Relaxed surfaces of Al10Si2O19 (Pm)

Miller indices refer to the conventional cell with roughly a = 7.6 Å, b = 2.9 Å, c = 16.0 Å, beta = 90.7°. A slab's termination, or an adsorbate's site, needn't be the most stable one. Unless it was free, the lattice is the bulk crystal's, which may come from another functional.

A (001) slab (10 Al, 19 O and 2 Si atoms), relaxed in r2SCAN with the first 14 atoms held:
31
Lattice="2.896 0 0 0 7.446 0 0 0 29.8065" pbc="T T F"
O 1.448 0.603 11.162
O 1.448 3.945 11.16
Al 0 0.111 12.046
O 0 5.839 12.333
Al 1.448 4.806 13.057
O 0 3.692 13.496
O 0 0.749 13.693
Al 0 2.329 14.593
O 1.448 5.869 14.615
Al 0 6.808 14.908
O 1.448 2.32 15.553
O 0 0.22 16.403
Al 1.448 1.208 17.122
O 0 2.188 17.899
O 1.448 5.989 6.955
Al 0 6.155 7.832
O 0 0.292 8.703
O 0 5.082 9.227
Al 1.448 1.164 9.394
O 0 2.43 9.636
Si 0 3.932 10.265
O 1.448 0.16 18.835
Al 0 3.209 19.238
O 1.448 4.142 19.619
Al 0 0.234 19.734
O 0 1.889 20.61
O 0 6.317 20.897
Al 1.448 5.187 21.134
O 0 4.145 21.945
Si 0 2.505 22.153
O 1.448 2.099 22.835
